Relaxed point defects in CuGe12Si16P3 (P1)

Each is one defect in a periodic cell, named by the atoms that it adds and removes. Nearby atoms may have rearranged, and its site needn't be the most stable one. Unless it was free, the lattice is the bulk crystal's, which may come from another functional.

Cu in place of one P atom (Cu3Ge24P5Si32, charge -3, atomic moments summing to 0.6 μB), relaxed in r2SCAN:
64
Lattice="-3.3647 9.7083 0.0005 -5.6036 1.1777 10.145 7.8337 1.1761 10.1457" pbc="T T T"
Ge -1.232 5.786 2.94
Ge -1.262 8.197 3.436
Si -3.56 8.891 3.62
Si -0.102 1.5 3.995
Ge -2.371 2.253 4.278
Si -2.315 4.63 4.767
Si -4.589 7.779 5.423
Si -0.089 8.531 5.519
Si 3.218 1.1 6.025
Si -3.479 1.072 6.084
Ge 0.942 1.816 6.126
Ge 0.973 4.198 6.654
Si -1.252 5.009 6.845
Ge -1.256 7.393 7.283
Si -3.517 8.139 7.489
Ge 4.423 1.387 8.089
Ge -3.345 10.431 8.106
Ge -2.327 1.395 8.183
Ge -2.342 3.805 8.61
Ge 4.395 3.799 8.618
Ge 2.071 4.625 8.807
Ge -4.625 4.707 8.826
Ge 2.154 7.044 9.228
Ge -4.729 7.093 9.258
P -0.112 7.827 9.425
Cu -6.873 7.952 9.465
P -0.162 10.077 9.893
P -6.884 10.125 9.96
Cu 1.139 1.185 10.106
Cu -5.593 1.256 10.124
P 1.011 3.407 10.52
P -5.741 3.46 10.512
Si -1.128 4.285 10.629
Si 5.557 4.318 10.67
Si 5.488 6.638 10.971
Si -1.229 6.626 11.09
Si -3.448 7.421 11.252
Si 3.287 7.4 11.319
Si -3.401 9.732 11.675
Si 3.329 9.718 11.658
Si 1.099 10.396 11.816
Si -5.632 10.475 11.796
Si 4.368 3.039 12.268
Si -2.343 3.086 12.285
Si -4.597 3.888 12.443
Si 2.135 3.865 12.461
Si -4.55 6.19 12.934
Si 2.182 6.171 12.969
Ge -0.066 6.975 13.163
Ge -0.119 9.374 13.638
Si -2.423 10.069 13.759
Si 1.017 2.674 14.164
Ge -1.248 3.462 14.407
Si -1.219 5.8 14.922
Ge -3.47 6.614 15.035
Ge 3.268 6.603 15.064
Si -3.479 8.965 15.535
Si 0.999 9.663 15.755
Ge 2.089 3.01 16.281
Ge 2.09 5.382 16.836
Si -0.153 6.21 16.967
Si -2.367 9.329 17.544
Ge -0.108 8.522 17.601
Ge -2.204 11.599 18.26

Ge in place of one Cu atom (CuGe25P6Si32, charge +1), loosely relaxed in r2SCAN:
64
Lattice="-3.3647 9.7083 0.0005 -5.6036 1.1777 10.145 7.8337 1.1761 10.1457" pbc="T T T"
Ge -1.198 5.801 2.948
Ge -1.217 8.2 3.466
Si -3.49 8.917 3.68
Si -0.093 1.515 4.042
Ge -2.357 2.267 4.283
Si -2.325 4.648 4.735
Si -4.587 7.773 5.407
Si -0.071 8.555 5.557
Si 3.239 1.116 6.034
Si -3.447 1.072 6.071
Ge 0.962 1.839 6.161
Ge 0.968 4.218 6.659
Si -1.249 5.069 6.795
Ge -1.285 7.425 7.298
Si -3.567 8.193 7.472
Ge 4.371 1.398 8.142
Ge -2.287 1.529 8.12
Ge -3.345 10.467 8.135
Ge 4.364 3.796 8.62
Ge -2.29 3.888 8.582
Ge -4.611 4.641 8.764
Ge 2.044 4.61 8.815
Ge -4.69 7.01 9.24
Ge 2.119 7.015 9.242
P -6.971 7.665 9.332
P -0.139 7.833 9.419
P -0.187 10.062 9.908
P -6.706 10.352 9.999
Cu 1.14 1.197 10.125
P 0.995 3.415 10.531
P -5.721 3.501 10.531
Si -1.131 4.307 10.64
Si 5.509 4.214 10.679
Si 5.512 6.518 11.017
Si -1.262 6.648 11.075
Si 3.308 7.366 11.28
Si -3.504 7.451 11.286
Si -3.41 9.761 11.677
Si 3.289 9.667 11.786
Si 1.038 10.41 11.828
Si -5.599 10.581 11.914
Si 4.334 3.02 12.316
Si -2.322 3.14 12.326
Si -4.567 3.871 12.503
Si 2.114 3.873 12.468
Si -4.55 6.184 12.952
Si 2.178 6.178 12.961
Ge -0.08 6.97 13.147
Ge -0.134 9.346 13.648
Si -2.429 10.08 13.767
Si 0.997 2.678 14.176
Ge -1.249 3.494 14.434
Si -1.226 5.806 14.898
Ge 3.269 6.615 15.044
Ge -3.463 6.621 15.053
Si -3.459 8.972 15.553
Si 1.024 9.665 15.73
Ge 2.155 3.044 16.233
Ge 2.091 5.389 16.795
Si -0.169 6.089 16.924
Ge -0.14 8.38 17.419
Si -2.357 9.282 17.598
Ge -2.259 11.608 18.095
Ge 2.245 2.349 20.231

Ge in place of one Cu atom (CuGe25P6Si32, charge +3), relaxed in r2SCAN:
64
Lattice="-3.3647 9.7083 0.0005 -5.6036 1.1777 10.145 7.8337 1.1761 10.1457" pbc="T T T"
Si -2.328 5.438 0.954
Ge -1.173 5.795 3.023
Ge -1.233 8.181 3.502
Si -3.495 8.927 3.688
Si -0.095 1.521 4.035
Ge -2.35 2.283 4.257
Si -2.327 4.632 4.773
Si -4.59 7.778 5.404
Si -0.071 8.54 5.578
Si 3.22 1.112 6.033
Ge 0.954 1.839 6.151
Ge 0.981 4.205 6.666
Si -1.244 5.008 6.833
Ge -1.27 7.378 7.317
Si -3.526 8.199 7.443
Si 3.198 8.138 7.451
Ge -2.279 1.446 8.062
Ge 4.328 1.442 8.134
Ge -3.314 10.458 8.14
Ge -2.316 3.829 8.625
Ge 4.354 3.839 8.611
Ge -4.628 4.635 8.766
Ge 2.039 4.627 8.819
Ge 2.102 7.027 9.241
Ge -4.563 7.034 9.253
P -6.846 7.797 9.42
P -0.135 7.842 9.433
P -6.782 10.046 9.886
P -0.192 10.078 9.905
Ge 4.363 10.805 10.046
Cu 1.142 1.21 10.131
P 1.004 3.415 10.526
P -5.704 3.475 10.526
Si -1.12 4.284 10.645
Si 5.54 4.269 10.634
Si -1.234 6.625 11.081
Si -3.45 7.433 11.328
Si 3.267 7.375 11.292
Si -3.382 9.74 11.669
Si 3.251 9.661 11.821
Si 1.029 10.448 11.82
Si -5.609 10.43 11.886
Si -2.331 3.073 12.279
Si 4.349 3.079 12.292
Si -4.555 3.853 12.498
Si 2.118 3.886 12.455
Si -4.534 6.164 12.961
Si 2.171 6.176 12.981
Ge -0.075 6.988 13.149
Ge -0.152 9.37 13.628
Si -2.441 10.088 13.776
Si 1.004 2.686 14.154
Ge -1.244 3.461 14.42
Si -1.216 5.816 14.906
Ge 3.276 6.625 15.046
Ge -3.458 6.603 15.06
Si -3.469 8.952 15.539
Si 1.032 9.717 15.692
Si 4.365 2.282 16.167
Ge 2.137 3.072 16.216
Ge 2.089 5.415 16.79
Si -0.146 6.177 16.974
Ge -0.146 8.549 17.443
Ge -2.33 11.64 18.039

Ge in place of one Cu atom (CuGe25P6Si32, charge +2, atomic moments summing to 0.4 μB), loosely relaxed in r2SCAN:
64
Lattice="-3.3647 9.7083 0.0005 -5.6036 1.1777 10.145 7.8337 1.1761 10.1457" pbc="T T T"
Si -2.325 5.399 0.906
Ge -1.188 5.799 2.982
Ge -1.224 8.192 3.482
Si -3.493 8.922 3.682
Si -0.094 1.518 4.037
Ge -2.355 2.272 4.268
Si -2.324 4.637 4.755
Si -4.589 7.777 5.405
Si -0.076 8.549 5.568
Si 3.226 1.116 6.032
Si -3.457 1.088 6.051
Ge 0.956 1.838 6.157
Ge 0.977 4.211 6.663
Si -1.245 5.036 6.816
Ge -1.275 7.4 7.311
Si 3.223 8.117 7.441
Si -3.545 8.195 7.457
Ge 4.347 1.419 8.134
Ge -2.288 1.484 8.099
Ge -3.332 10.462 8.138
Ge 4.357 3.816 8.613
Ge -2.307 3.858 8.606
Ge -4.623 4.637 8.766
Ge 2.043 4.623 8.818
Ge -4.628 7.025 9.244
Ge 2.113 7.027 9.239
P -6.907 7.741 9.367
P -0.135 7.84 9.429
P -0.187 10.073 9.907
P -6.736 10.178 9.956
Cu 1.142 1.205 10.128
P 1 3.417 10.527
P -5.712 3.489 10.533
Si -1.125 4.297 10.641
Si 5.526 4.247 10.65
Si -1.249 6.637 11.078
Si -3.478 7.444 11.306
Si 3.283 7.369 11.29
Si -3.396 9.753 11.677
Si 3.268 9.663 11.802
Si 1.034 10.428 11.826
Si -5.601 10.518 11.907
Si -2.322 3.113 12.305
Si 4.345 3.051 12.298
Si -4.558 3.865 12.503
Si 2.118 3.878 12.46
Si -4.542 6.177 12.957
Si 2.171 6.175 12.973
Ge -0.079 6.983 13.148
Ge -0.144 9.363 13.641
Si -2.436 10.084 13.776
Si 1.003 2.682 14.165
Ge -1.245 3.475 14.427
Si -1.218 5.806 14.899
Ge 3.274 6.62 15.044
Ge -3.457 6.608 15.055
Si -3.472 8.958 15.542
Si 1.026 9.69 15.713
Ge 2.147 3.056 16.227
Ge 2.092 5.4 16.792
Si -0.158 6.127 16.945
Ge -0.141 8.452 17.429
Ge -2.297 11.618 18.067
Ge -1.18 12.018 20.21

Si in place of one Cu atom (CuGe24P6Si33, charge +1), relaxed in r2SCAN:
64
Lattice="-3.3647 9.7083 0.0005 -5.6036 1.1777 10.145 7.8337 1.1761 10.1457" pbc="T T T"
Ge -1.21 5.783 2.965
Ge -1.233 8.179 3.487
Si -3.505 8.904 3.686
Si -0.105 1.498 4.062
Ge -2.368 2.254 4.296
Si -2.337 4.632 4.753
Si -4.6 7.757 5.412
Si -0.076 8.54 5.574
Si -3.464 1.058 6.08
Si 3.225 1.099 6.057
Ge 0.943 1.815 6.187
Ge 0.96 4.2 6.671
Si -1.253 5.05 6.81
Ge -1.291 7.408 7.308
Si 3.245 8.111 7.486
Si -3.574 8.161 7.481
Ge -2.317 1.497 8.138
Ge 4.369 1.383 8.162
Ge -3.373 10.431 8.161
Ge 4.349 3.782 8.633
Ge -2.285 3.855 8.595
Ge -4.605 4.593 8.779
Ge 2.033 4.597 8.829
Ge -4.68 6.958 9.248
Ge 2.108 7.003 9.259
P -6.94 7.621 9.344
P -0.148 7.82 9.431
P -0.199 10.05 9.926
P -6.814 10.411 10.023
Si -5.602 1.219 10.116
Cu 1.126 1.179 10.14
P 0.985 3.398 10.547
P -5.75 3.467 10.548
Si 5.484 4.207 10.694
Si -1.141 4.287 10.658
Si 5.507 6.511 11.026
Si -1.268 6.63 11.088
Si -3.51 7.425 11.297
Si 3.307 7.377 11.287
Si -3.44 9.74 11.68
Si 3.3 9.692 11.763
Si 1.035 10.402 11.84
Si -5.641 10.553 11.917
Si 4.316 3.011 12.333
Si -2.336 3.117 12.343
Si -4.581 3.851 12.52
Si 2.1 3.867 12.486
Si -4.561 6.168 12.969
Si 2.175 6.178 12.966
Ge -0.088 6.956 13.159
Ge -0.148 9.334 13.655
Si -2.448 10.067 13.772
Si 0.983 2.663 14.197
Ge -1.263 3.475 14.453
Si -1.235 5.792 14.912
Ge -3.471 6.613 15.071
Ge 3.255 6.597 15.058
Si -3.459 8.969 15.577
Si 1.011 9.653 15.74
Ge 2.138 3.023 16.26
Ge 2.082 5.371 16.811
Si -0.177 6.082 16.944
Ge -0.141 8.377 17.445
Ge -2.247 11.613 18.164

Si in place of one Cu atom (CuGe24P6Si33, charge +3), relaxed in r2SCAN:
64
Lattice="-3.3647 9.7083 0.0005 -5.6036 1.1777 10.145 7.8337 1.1761 10.1457" pbc="T T T"
Si -2.33 5.419 0.985
Ge -1.18 5.787 3.054
Ge -1.236 8.172 3.543
Si -3.499 8.918 3.709
Si -0.099 1.509 4.076
Ge -2.353 2.277 4.292
Si -2.329 4.625 4.808
Si -4.592 7.774 5.435
Si -0.068 8.534 5.615
Si -3.472 1.102 6.058
Si 3.222 1.104 6.075
Ge 0.951 1.83 6.192
Ge 0.978 4.198 6.703
Si -1.246 5.003 6.868
Ge -1.266 7.373 7.355
Si 3.2 8.139 7.492
Si -3.527 8.188 7.478
Ge -2.289 1.445 8.102
Ge 4.341 1.428 8.173
Ge -3.321 10.446 8.186
Ge 4.352 3.826 8.646
Ge -2.315 3.827 8.663
Ge -4.629 4.624 8.8
Ge 2.038 4.619 8.856
Ge -4.576 7.03 9.291
Ge 2.104 7.018 9.277
P -6.862 7.8 9.46
P -0.133 7.836 9.472
P -6.82 10.063 9.927
P -0.189 10.073 9.942
Si 4.397 10.822 10.093
Cu 1.148 1.209 10.172
P -5.692 3.43 10.559
P 1.006 3.413 10.571
Si 5.545 4.244 10.667
Si -1.12 4.279 10.685
Si -1.237 6.62 11.117
Si 3.271 7.375 11.325
Si -3.455 7.426 11.363
Si -3.391 9.735 11.697
Si 3.279 9.678 11.811
Si -5.621 10.429 11.926
Si 1.039 10.437 11.852
Si -2.328 3.07 12.323
Si 4.349 3.067 12.326
Si -4.555 3.839 12.541
Si 2.122 3.882 12.501
Si -4.54 6.156 12.997
Si 2.173 6.176 13.015
Ge -0.074 6.982 13.182
Ge -0.15 9.363 13.661
Si -2.442 10.083 13.804
Si 1.002 2.678 14.201
Ge -1.244 3.458 14.465
Si -1.215 5.813 14.942
Ge -3.457 6.597 15.097
Ge 3.275 6.62 15.083
Si -3.465 8.951 15.575
Si 1.03 9.712 15.727
Ge 2.129 3.056 16.27
Ge 2.088 5.404 16.824
Si -0.147 6.169 17.011
Ge -0.147 8.541 17.479
Ge -2.3 11.635 18.133

Si in place of one Cu atom (CuGe24P6Si33, charge +2, atomic moments summing to 0.5 μB), loosely relaxed in r2SCAN:
64
Lattice="-3.3647 9.7083 0.0005 -5.6036 1.1777 10.145 7.8337 1.1761 10.1457" pbc="T T T"
Si -2.321 5.384 0.939
Ge -1.19 5.795 3.02
Ge -1.229 8.187 3.521
Si -3.498 8.915 3.707
Si -0.096 1.507 4.08
Ge -2.356 2.265 4.306
Si -2.324 4.63 4.792
Si -4.592 7.771 5.434
Si -0.074 8.54 5.604
Si -3.464 1.084 6.086
Si 3.224 1.106 6.075
Ge 0.949 1.826 6.203
Ge 0.977 4.202 6.699
Si -1.243 5.03 6.852
Ge -1.27 7.394 7.35
Si 3.229 8.125 7.491
Si -3.544 8.181 7.489
Ge -2.303 1.47 8.141
Ge 4.362 1.407 8.173
Ge -3.343 10.444 8.189
Ge -2.301 3.844 8.639
Ge 4.354 3.805 8.646
Ge -4.618 4.615 8.799
Ge 2.042 4.616 8.855
Ge -4.62 7.001 9.278
Ge 2.116 7.019 9.278
P -6.895 7.704 9.398
P -0.132 7.832 9.47
P -0.186 10.068 9.941
P -6.807 10.212 9.996
Si 7.809 1.173 10.118
Cu 1.145 1.202 10.171
P 1.001 3.413 10.57
P -5.712 3.458 10.57
Si 5.522 4.231 10.684
Si -1.126 4.289 10.678
Si -1.251 6.629 11.115
Si -3.48 7.435 11.342
Si 3.292 7.375 11.322
Si -3.41 9.747 11.704
Si 3.297 9.686 11.795
Si 1.045 10.42 11.855
Si -5.623 10.511 11.934
Si 4.345 3.04 12.336
Si -2.323 3.106 12.346
Si -4.559 3.854 12.546
Si 2.122 3.878 12.502
Si -4.545 6.171 12.996
Si 2.174 6.179 13.005
Ge -0.078 6.98 13.182
Ge -0.141 9.36 13.671
Si -2.438 10.079 13.803
Si 1 2.676 14.207
Ge -1.247 3.469 14.47
Si -1.216 5.801 14.935
Ge -3.454 6.607 15.095
Ge 3.274 6.614 15.079
Si -3.465 8.962 15.584
Si 1.025 9.686 15.748
Ge 2.136 3.04 16.276
Ge 2.093 5.389 16.823
Si -0.156 6.12 16.984
Ge -0.14 8.448 17.466
Ge -2.266 11.623 18.162

P in place of one Cu atom (CuGe24P7Si32, charge +2), loosely relaxed in r2SCAN:
64
Lattice="-3.3647 9.7083 0.0005 -5.6036 1.1777 10.145 7.8337 1.1761 10.1457" pbc="T T T"
Si -2.361 5.478 0.954
Si 0.968 2.712 2.362
Ge -1.197 5.801 3.034
Ge -1.232 8.185 3.519
Si -3.497 8.941 3.647
Si -0.111 1.523 4.063
Ge -2.378 2.268 4.283
Si -2.344 4.621 4.789
Si -4.587 7.773 5.377
Si -0.05 8.529 5.597
Si 3.224 1.097 6.081
Ge 0.941 1.815 6.191
Ge 0.957 4.19 6.686
Si -1.285 4.95 6.868
Ge -1.255 7.339 7.319
Si -3.506 8.164 7.428
Si 3.25 8.142 7.513
Ge -2.336 1.317 8.133
Ge 4.368 1.435 8.19
Ge -3.34 10.406 8.17
Ge -2.362 3.709 8.655
Ge 4.323 3.845 8.654
Ge -4.657 4.553 8.823
Ge 2.004 4.611 8.847
Ge -4.49 6.918 9.222
Ge 2.1 7.016 9.262
P -6.742 7.604 9.383
P -0.141 7.827 9.446
P -6.892 9.812 9.87
P -0.206 10.075 9.921
P -5.493 1.242 10.095
Cu 1.128 1.196 10.149
P 0.975 3.4 10.566
P -5.894 3.622 10.608
Si -1.16 4.248 10.657
Si 5.425 4.374 10.7
Si -1.245 6.599 11.088
Si -3.457 7.41 11.32
Si 3.271 7.477 11.283
Si -3.426 9.721 11.663
Si 3.325 9.785 11.695
Si -5.678 10.381 11.829
Si 1.057 10.479 11.802
Si -2.417 3.033 12.257
Si 4.298 3.094 12.315
Si 2.086 3.91 12.494
Si -4.55 6.185 12.989
Si 2.179 6.219 12.973
Ge -0.085 6.978 13.151
Ge -0.134 9.369 13.609
Si -2.436 10.089 13.76
Si 0.97 2.684 14.196
Ge -1.304 3.42 14.407
Si -1.242 5.78 14.897
Ge -3.466 6.625 15.092
Ge 3.257 6.608 15.066
Si -3.426 8.985 15.579
Si 1.028 9.685 15.692
Si 4.353 2.246 16.194
Ge 2.119 3.032 16.28
Ge 2.077 5.384 16.82
Si -0.175 6.119 16.967
Ge -0.111 8.473 17.452
Ge -2.258 11.633 18.205

P in place of one Ge atom (Cu2Ge23P7Si32, charge -1), loosely relaxed in r2SCAN:
64
Lattice="-3.3647 9.7083 0.0005 -5.6036 1.1777 10.145 7.8337 1.1761 10.1457" pbc="T T T"
Ge -1.211 5.786 3.043
Ge -1.245 8.183 3.548
Si -3.55 8.881 3.664
Si -0.113 1.48 4.054
Ge -2.384 2.28 4.283
Si -2.344 4.61 4.794
Ge 2.123 5.419 4.929
Si -4.616 7.776 5.425
Si -0.085 8.508 5.667
Si 3.265 1.116 6.162
Ge 0.967 1.81 6.174
Ge 0.962 4.18 6.685
Si -1.282 4.939 6.846
Ge -1.291 7.252 7.36
Si -3.527 8.151 7.462
Si 3.102 8.21 7.502
Ge -2.306 1.344 8.119
P 4.395 1.555 8.166
Ge -3.312 10.419 8.153
Ge 4.387 3.891 8.578
Ge -2.356 3.749 8.654
Ge -4.669 4.61 8.834
Ge 2.029 4.615 8.84
Ge -4.59 7.016 9.268
Ge 2.023 7.004 9.273
P -6.862 7.832 9.435
P -0.26 7.681 9.456
P -0.011 10.251 9.813
P -6.903 10.06 9.921
Cu -2.142 10.88 10.124
P -5.724 3.403 10.545
P 0.99 3.376 10.547
Si -1.17 4.164 10.713
Si 5.579 4.273 10.652
Si -1.271 6.452 11.075
Si 5.446 6.628 11.088
Si -3.447 7.38 11.343
Si 3.212 7.431 11.32
Si -3.359 9.706 11.661
Si 3.328 9.736 11.711
Si 1.123 10.511 11.779
Si -5.63 10.353 11.858
Si -2.384 2.97 12.334
Si 4.36 3.076 12.303
Si -4.606 3.837 12.494
Si 2.115 3.858 12.469
Si -4.562 6.143 12.983
Si 2.153 6.154 12.977
Ge -0.106 6.959 13.109
Ge -0.147 9.388 13.54
Si -2.448 10.064 13.781
Si 1.001 2.668 14.166
Ge -1.253 3.433 14.463
Si -1.229 5.82 14.899
Ge 3.245 6.611 15.062
Si -3.475 8.946 15.569
Si 0.997 9.74 15.653
Si 4.316 2.286 16.198
Ge 2.036 3.025 16.283
Ge 2.069 5.402 16.821
Si -0.158 6.261 16.955
Ge -0.199 8.631 17.46
Ge -2.299 11.695 18.268
Cu 2.229 2.36 20.266

P in place of one Si atom (Cu2Ge24P7Si31, charge -3), loosely relaxed in r2SCAN:
64
Lattice="-3.3647 9.7083 0.0005 -5.6036 1.1777 10.145 7.8337 1.1761 10.1457" pbc="T T T"
Si -2.363 5.515 0.905
Ge -1.243 5.791 3.021
Ge -1.262 8.193 3.532
Si -3.571 8.889 3.669
Si -0.156 1.5 4.035
Ge -2.445 2.264 4.293
Si -2.377 4.605 4.794
Si -4.632 7.781 5.439
Si -0.113 8.48 5.615
Si 3.225 1.069 6.077
Ge 0.945 1.812 6.139
Ge 0.943 4.185 6.672
Si -1.303 4.97 6.802
Ge -1.293 7.28 7.32
Si 3.242 8.093 7.458
Si -3.538 8.164 7.464
Ge -3.339 10.449 8.13
Ge -2.333 1.406 8.18
Ge 4.446 1.368 8.15
Ge -2.405 3.832 8.609
Ge 4.37 3.774 8.59
Ge 2.027 4.638 8.824
Ge -4.761 4.697 8.824
Ge 2.039 7.043 9.254
Ge -4.688 7.105 9.282
P -0.234 7.865 9.444
P -6.914 8.027 9.474
P -0.117 10.253 9.997
Cu 1.121 1.215 10.137
P -6.825 10.24 10.092
Cu -5.593 1.226 10.15
P -5.781 3.443 10.527
P 0.943 3.427 10.527
Si 5.55 4.344 10.625
Si -1.204 4.282 10.664
Si -1.266 6.597 11.076
Si -3.489 7.432 11.333
Si 3.222 7.447 11.31
Si -3.388 9.744 11.709
Si 3.316 9.756 11.709
Si -5.6 10.477 11.932
Si 1.107 10.501 11.861
Si -2.399 3.047 12.286
Si 4.338 3.087 12.253
Si -4.639 3.853 12.467
Si 2.093 3.855 12.451
Si -4.578 6.156 12.973
Si 2.15 6.158 12.954
Ge -0.102 6.966 13.136
Ge -0.124 9.379 13.655
Si -2.433 10.046 13.804
Si 0.984 2.655 14.158
Ge -1.297 3.399 14.397
Si -1.248 5.722 14.851
Ge -3.479 6.591 15.067
Ge 3.208 6.614 15.061
Si -3.478 8.939 15.585
Si 0.961 9.636 15.784
Si 4.318 2.226 16.247
Ge 2.043 2.966 16.279
Ge 2.012 5.35 16.79
P -0.255 6.076 16.812
Ge -0.095 8.341 17.567
Ge -2.17 11.563 18.276

P in place of one Si atom (Cu4Ge48P13Si63, charge +1), relaxed in r2SCAN:
128
Lattice="10.0726 9.7067 0.0012 -4.4798 8.5314 -10.1448 -2.2496 10.8852 10.1458" pbc="T T T"
Cu 5.55 18.185 -10.109
P 4.4 17.05 -8.524
Si -1.251 10.412 -8.002
Si -3.486 11.214 -7.834
Si 3.283 13.515 -7.296
Ge 1.032 14.318 -7.129
Ge -2.378 7.002 -6.669
Ge 0.981 16.704 -6.637
Si 5.394 17.416 -6.495
Si 2.125 10.027 -6.119
Si 5.464 19.732 -6.135
Ge -0.135 10.793 -5.872
Ge 3.21 20.507 -5.856
Si -0.112 13.15 -5.362
Ge -2.351 13.957 -5.217
Ge 4.366 13.951 -5.207
Si -2.335 16.296 -4.721
Si 4.352 16.289 -4.719
Si -1.211 7.352 -4.578
Si 2.143 17.061 -4.559
Si -1.263 9.626 -4.09
Si 2.069 19.338 -4.081
Ge -3.541 10.333 -4.015
Ge 3.17 10.344 -4.005
Ge -0.203 20.066 -3.992
Ge -3.51 12.707 -3.47
Ge 3.206 12.709 -3.453
Si 0.97 13.515 -3.292
Si 7.695 13.515 -3.295
Si 4.326 23.218 -3.293
Ge -2.397 6.186 -2.821
Ge -5.754 15.891 -2.825
Ge 0.951 15.892 -2.807
Si 2.055 7.007 -2.674
Si -1.303 16.727 -2.674
Si 5.425 16.73 -2.685
Ge 2.27 9.275 -1.998
Ge -0.08 9.924 -2.018
Ge 6.635 9.929 -2.043
Ge -1.124 18.995 -1.994
Ge 5.612 18.995 -2.01
Ge -3.476 19.639 -2.018
Ge 3.264 19.632 -2.022
Ge -0.12 12.328 -1.502
Ge 6.599 12.33 -1.508
Ge 3.237 22.038 -1.5
Ge 0.927 3.433 -1.314
Ge -2.44 13.145 -1.316
Ge 4.284 13.156 -1.313
Ge 0.928 22.873 -1.303
Ge 0.994 5.835 -0.869
Ge -2.355 15.544 -0.879
Ge 4.357 15.556 -0.885
Ge 0.989 25.288 -0.883
P -1.256 6.662 -0.708
P 5.46 6.65 -0.71
P -4.609 16.363 -0.709
P 2.103 16.367 -0.704
P -1.292 8.901 -0.221
P 5.458 8.887 -0.228
P -4.671 18.591 -0.209
P 2.06 18.606 -0.221
Cu -3.357 9.712 -0.004
Cu 3.396 9.702 0.004
Cu -0.001 19.422 0
P -0.133 2.201 0.391
P -3.496 11.928 0.393
P 3.234 11.919 0.382
P -0.131 21.637 0.384
Si 1.104 12.799 0.508
Si 7.822 12.805 0.502
Si -2.263 22.506 0.507
Si 4.447 22.514 0.514
Si 4.349 5.429 0.947
Si 0.993 15.14 0.948
Si 7.71 15.147 0.947
Si 4.352 24.871 0.952
Si 2.131 6.249 1.201
Si -1.229 15.955 1.196
Si 5.488 15.956 1.191
Si 2.115 25.683 1.204
Si 2.201 8.556 1.553
Si -1.163 18.261 1.557
Si 5.551 18.26 1.556
Si -0.034 9.235 1.7
Si 6.684 9.227 1.708
Si -3.394 18.944 1.695
Si 3.318 18.94 1.701
Si -0.137 11.589 2.14
Si 6.606 11.592 2.145
Si 3.216 21.297 2.142
Si -2.373 12.385 2.327
Si 4.354 12.373 2.313
Si 0.987 22.105 2.311
Si 1.05 4.97 2.837
Si -2.305 14.675 2.836
Si 4.411 14.668 2.828
Ge -1.195 5.797 3.014
Ge -4.554 15.492 3.023
Ge 2.163 15.495 3.014
Ge -1.264 8.189 3.496
Ge 2.09 17.889 3.494
Si 3.168 8.896 3.642
Si -0.2 18.602 3.647
Si 6.514 18.596 3.648
Si 3.243 11.201 4.032
Si 6.588 20.899 4.041
Ge 0.981 11.974 4.269
Ge 4.33 21.677 4.274
Si 1.011 14.331 4.778
Si 7.726 14.338 4.779
Si 4.359 24.034 4.783
Ge -1.229 15.14 4.926
Ge 5.483 15.136 4.919
Si -1.236 17.478 5.423
Si 5.483 17.469 5.419
Si -0.077 8.528 5.567
Si 3.266 18.235 5.568
Si -0.15 10.804 6.048
Si 3.189 20.511 6.047
Ge -2.414 11.531 6.142
Ge -2.386 13.897 6.68
Ge 4.333 13.907 6.687
Si 2.091 14.692 6.85
Ge 2.064 17.07 7.316
Si 6.541 17.899 7.451
Ge 6.723 20.162 8.123
Ge 0.997 13.511 8.64
